PbMgBiH (P4/nmm)

PbMgBiH was derived from BaMgBiH (P4/nmm; itself a constructed crystal) by replacing Ba by Pb.

r2SCAN: meta-GGA DFT (our DFT code), gave the structure
PBEsol: plane-wave DFT (our DFT code), relaxed for itself
SevenNet-l3i5: machine-learned potential, relaxed for itself

Computing times, on virtual CPUs of a shared AMD EPYC server
Method | k-points | One run
r2SCAN (our DFT code) | 9×9×5 | 41 s on 1 CPU
r2SCAN (VASP) | 9×9×5 | not given
PBEsol (our DFT code) | 9×9×5 | 34 s on 1 CPU
rSCAN (VASP) | 9×9×5 | not given
HSE06 (our DFT code) | 9×9×5 | 42 s on 8 CPUs
SevenNet-l3i5 | n/a | under 1 s on 1 CPU
One run is the wall time to compute the 8-atom cell from scratch, at fixed geometry with those k-points, plus any analysis of its bands, orbitals and charges, which differs between methods.

A machine-learned potential finds that this structure, once disturbed, distorts and gains at least 39 meV per atom. r2SCAN: This metal's phonons change too much with the k-mesh or smearing to give. The density of states is a broadened average over interpolated bands, and can be 20% or more from the value at the Fermi level itself.

The crystal is tetragonal (P4/nmm). Its primitive cell in JSON:
{"lattice_angstrom": [[4.6109, 0.0, 0.0], [0.0, 4.6109, 0.0], [0.0, 0.0, 8.79]], "species": ["H", "H", "Mg", "Mg", "Pb", "Pb", "Bi", "Bi"], "fractional": [[0.0, 0.0, 0.5], [0.5, 0.5, 0.5], [0.0, 0.0, 0.0], [0.5, 0.5, 0.0], [0.5, 0.0, 0.3993], [0.0, 0.5, 0.6007], [0.5, 0.0, 0.7919], [0.0, 0.5, 0.2081]]}

Property | r2SCAN | PBEsol | SevenNet-l3i5
Formation energy (eV/atom) | 0.056 | 0.066 | 0.158
Volume per atom (Å³) | 23.36 | 22.42 | 24.28
Density of states at E_F (states/eV per atom) | 0.05 | 0.14 | n/a

It has no band gap in r2SCAN, and the states at the Fermi level are mainly Bi p. It has none in HSE06 either.

At 0 K, r2SCAN finds it unstable, with imaginary vibration at the zone centre (down to 373i cm⁻¹). In r2SCAN it is unstable against its elements.